Relaxed crystal structures

TbSb2 (Cmce), relaxed in r2SCAN+rVV10:
{"group": "Cmce", "cell": {"a": 6.14, "b": 5.993, "c": 17.929}, "sites": [["Tb", "8f", 0, 0.1458, 0.1106], ["Sb", "8e", 0.25, 0.3778, 0.25], ["Sb", "8f", 0, 0.1408, 0.4368]]}

TaSb2 (C2/m), relaxed in r2SCAN+rVV10:
{"group": "C2/m", "cell": {"a": 10.242, "b": 3.669, "c": 8.324, "beta": 120.47}, "sites": [["Ta", "4i", 0.151, 0, 0.1892], ["Sb", "4i", 0.4049, 0, 0.111], ["Sb", "4i", 0.148, 0, 0.5345]]}

WSb2 (C2/m), relaxed in r2SCAN+rVV10:
{"group": "C2/m", "cell": {"a": 9.996, "b": 3.587, "c": 8.207, "beta": 119.89}, "sites": [["W", "4i", 0.1491, 0, 0.1963], ["Sb", "4i", 0.4035, 0, 0.1094], ["Sb", "4i", 0.151, 0, 0.5392]]}

MoSb2 (C2/m), relaxed in r2SCAN+rVV10:
{"group": "C2/m", "cell": {"a": 10.007, "b": 3.56, "c": 8.243, "beta": 119.87}, "sites": [["Mo", "4i", 0.1512, 0, 0.1979], ["Sb", "4i", 0.4037, 0, 0.1079], ["Sb", "4i", 0.1508, 0, 0.5386]]}
